Relaxed surfaces of YTa2N4 (Cmcm)

Miller indices refer to the conventional cell with roughly a = 3.1 Å, b = 10.2 Å, c = 10.3 Å. A slab's termination, or an adsorbate's site, needn't be the most stable one. Unless it was free, the lattice is the bulk crystal's, which may come from another functional.

A (130) slab (32 N, 16 Ta and 8 Y atoms), relaxed in RPBE:
56
Lattice="6.9648 0 0 0 10.4371 0 0 0 23.8597" pbc="T T F"
N 2.074 7.828 7.624
Y 6.715 7.828 7.739
N 4.701 6.296 8.036
N 4.701 9.36 8.036
N 0.576 5.302 8.407
Ta 2.572 6.013 8.399
Ta 2.572 9.643 8.399
N 0.576 10.354 8.407
Ta 5.53 0.561 8.831
Ta 5.53 4.658 8.831
N 6.069 2.609 8.864
N 3.323 1.105 8.989
Y 1.503 2.609 9.03
N 3.323 4.113 8.989
Y 4.553 7.828 9.994
N 6.885 7.828 9.994
N 2.603 6.451 10.353
N 2.603 9.205 10.353
Ta 0.483 5.934 10.486
Ta 0.483 9.721 10.486
N 5.418 0.034 10.8
N 5.418 5.184 10.8
Ta 3.287 0.782 11.016
Ta 3.287 4.437 11.016
N 1.277 1.19 11.14
N 1.277 4.029 11.14
N 3.955 2.609 11.54
Y 6.336 2.609 11.496
N 4.762 7.828 12.32
Y 2.38 7.828 12.363
N 0.475 6.408 12.72
N 0.475 9.248 12.72
Ta 5.43 6 12.844
Ta 5.43 9.655 12.844
N 3.299 5.253 13.06
N 3.299 10.403 13.06
Ta 1.269 0.716 13.374
Ta 1.269 4.503 13.374
N 6.114 1.232 13.506
N 6.114 3.986 13.506
N 1.832 2.609 13.865
Y 4.164 2.609 13.866
Y 0.249 7.828 14.83
N 5.393 6.324 14.87
N 5.393 9.332 14.87
Ta 3.186 5.779 15.029
N 2.648 7.828 14.995
Ta 3.186 9.876 15.029
N 1.176 0.083 15.453
Ta 6.144 0.794 15.46
Ta 6.144 4.424 15.46
N 1.176 5.135 15.453
N 4.015 1.078 15.824
N 4.015 4.141 15.824
Y 2.002 2.609 16.121
N 6.643 2.609 16.236

A (130) slab with H added as an adsorbate (1 H, 32 N, 16 Ta and 8 Y atoms), relaxed in RPBE with the first 28 atoms held:
57
Lattice="6.9648 0 0 0 10.4371 0 0 0 23.8597" pbc="T T F"
N 2.074 7.828 6.374
Y 6.715 7.828 6.489
N 4.701 6.296 6.786
N 4.701 9.36 6.786
Ta 2.572 6.013 7.149
Ta 2.572 9.643 7.149
N 0.576 5.302 7.157
N 0.576 10.354 7.157
Ta 5.53 0.561 7.581
N 6.069 2.609 7.614
Ta 5.53 4.658 7.581
N 3.323 1.105 7.739
N 3.323 4.113 7.739
Y 1.503 2.609 7.78
Y 4.553 7.828 8.744
N 6.885 7.828 8.744
N 2.603 6.451 9.103
N 2.603 9.205 9.103
Ta 0.483 5.934 9.236
Ta 0.483 9.721 9.236
N 5.418 0.034 9.55
N 5.418 5.184 9.55
Ta 3.287 0.782 9.766
Ta 3.287 4.437 9.766
N 1.277 1.19 9.89
N 1.277 4.029 9.89
Y 6.336 2.609 10.246
N 3.955 2.609 10.29
Y 2.368 7.826 11.097
N 4.776 7.836 11.085
Ta 5.408 5.978 11.55
N 0.471 6.423 11.468
N 0.476 9.235 11.46
Ta 5.417 9.694 11.537
N 3.3 5.248 11.809
N 3.312 10.4 11.837
Ta 1.282 0.699 12.1
Ta 1.256 4.517 12.102
N 6.117 1.235 12.236
N 6.1 3.988 12.252
N 1.819 2.61 12.607
Y 4.158 2.618 12.618
Y 0.187 7.834 13.511
N 5.352 6.323 13.637
N 2.621 7.866 13.709
N 5.354 9.371 13.664
Ta 3.192 5.76 13.772
Ta 3.188 9.789 13.782
N 1.2 0.07 14.203
Ta 6.257 0.746 14.162
Ta 6.128 4.456 14.191
N 1.159 5.116 14.217
N 3.967 4.123 14.569
N 3.969 1.09 14.706
Y 1.893 2.736 14.829
N 6.562 2.601 14.969
H 4.224 1.567 15.578

A (130) slab with H added as an adsorbate (1 H, 32 N, 16 Ta and 8 Y atoms), relaxed in RPBE with the first 28 atoms held:
57
Lattice="6.9648 0 0 0 10.4371 0 0 0 23.8597" pbc="T T F"
N 2.074 7.828 6.374
Y 6.715 7.828 6.489
N 4.701 6.296 6.786
N 4.701 9.36 6.786
Ta 2.572 6.013 7.149
Ta 2.572 9.643 7.149
N 0.576 5.302 7.157
N 0.576 10.354 7.157
Ta 5.53 0.561 7.581
N 6.069 2.609 7.614
Ta 5.53 4.658 7.581
N 3.323 1.105 7.739
N 3.323 4.113 7.739
Y 1.503 2.609 7.78
Y 4.553 7.828 8.744
N 6.885 7.828 8.744
N 2.603 6.451 9.103
N 2.603 9.205 9.103
Ta 0.483 5.934 9.236
Ta 0.483 9.721 9.236
N 5.418 0.034 9.55
N 5.418 5.184 9.55
Ta 3.287 0.782 9.766
Ta 3.287 4.437 9.766
N 1.277 1.19 9.89
N 1.277 4.029 9.89
Y 6.336 2.609 10.246
N 3.955 2.609 10.29
Y 2.376 7.843 11.12
N 4.764 7.828 11.058
N 0.477 6.421 11.468
N 0.474 9.252 11.466
Ta 5.441 5.966 11.601
Ta 5.433 9.636 11.576
N 3.3 10.398 11.809
N 3.259 5.267 11.856
Ta 1.279 0.731 12.122
N 6.142 4.029 12.249
Ta 1.167 4.497 12.203
N 6.119 1.249 12.258
N 1.842 2.609 12.618
Y 4.185 2.649 12.616
N 5.35 6.365 13.619
Y 0.234 7.797 13.607
N 5.399 9.337 13.626
N 2.644 7.834 13.735
Ta 3.328 5.887 13.754
Ta 3.191 9.901 13.782
N 1.25 5.084 14.126
N 1.183 0.088 14.196
Ta 6.146 0.775 14.189
Ta 6.05 4.409 14.523
N 4.026 1.1 14.552
N 4.037 4.137 14.602
Y 2.006 2.643 14.873
N 6.645 2.603 15.031
H 6.251 5.324 16.096
